Relaxed structures: R-3m Sb2Te3(0001) on P63/mmc MoSe2(0001)

4 cells of Sb2Te3(0001) on 7 of MoSe2(0001), with [11-20] along [5-4-10]; the film is strained by +2.3% and +2.3% in the plane and −2.9% along its normal. The learned potential PET-MAD placed the film on the substrate, for up to three pairs of terminations. DFT then relaxed up to 6 Å on each side of the interface, with the rest of the substrate held and the rest of the film rigid, and the same atoms of each slab alone.

The strained slab of R-3m Sb2Te3(0001) alone (24 Sb and 36 Te atoms), relaxed in r2SCAN+rVV10:
60
Lattice="-1.655 8.5995 0 -6.6199 -5.733 0 0 0 40.96" pbc="T T F"
Te -5.748 -0.215 6.818
Te -2.44 2.653 6.814
Te -6.578 4.084 6.815
Te -3.266 6.952 6.815
Sb -4.09 -2.125 8.468
Sb -0.781 0.744 8.466
Sb -4.918 2.177 8.467
Sb -1.607 5.044 8.467
Te -6.578 -2.601 10.405
Te -3.268 0.266 10.405
Te -7.405 1.7 10.405
Te -4.093 4.565 10.406
Sb -5.751 -0.212 12.332
Sb -2.441 2.655 12.332
Sb -6.579 4.088 12.332
Sb -3.269 6.954 12.332
Te -4.097 -2.123 13.989
Te -0.787 0.743 13.989
Te -4.924 2.176 13.989
Te -1.614 5.043 13.989
Te -6.574 -2.601 16.898
Te -3.264 0.266 16.898
Te -7.401 1.699 16.898
Te -4.091 4.566 16.898
Sb -5.748 -0.211 18.555
Sb -2.438 2.655 18.555
Sb -6.575 4.089 18.555
Sb -3.265 6.955 18.555
Te -4.094 -2.123 20.482
Te -0.784 0.743 20.482
Te -4.921 2.177 20.482
Te -1.611 5.043 20.482
Sb -6.579 -2.601 22.409
Sb -3.269 0.266 22.409
Sb -7.406 1.699 22.409
Sb -4.096 4.566 22.409
Te -5.752 -0.212 24.066
Te -2.442 2.654 24.066
Te -6.579 4.087 24.066
Te -3.269 6.954 24.066
Te -4.091 -2.123 26.975
Te -0.781 0.744 26.975
Te -4.919 2.177 26.975
Te -1.609 5.043 26.975
Sb -6.575 -2.6 28.632
Sb -3.265 0.267 28.632
Sb -7.403 1.7 28.632
Sb -4.093 4.566 28.632
Te -5.75 -0.212 30.556
Te -2.44 2.655 30.556
Te -6.578 4.088 30.556
Te -3.268 6.955 30.556
Sb -4.097 -2.122 32.494
Sb -0.787 0.744 32.494
Sb -4.924 2.178 32.494
Sb -1.614 5.044 32.494
Te -6.578 -2.602 34.146
Te -3.268 0.264 34.146
Te -7.406 1.698 34.146
Te -4.096 4.564 34.146
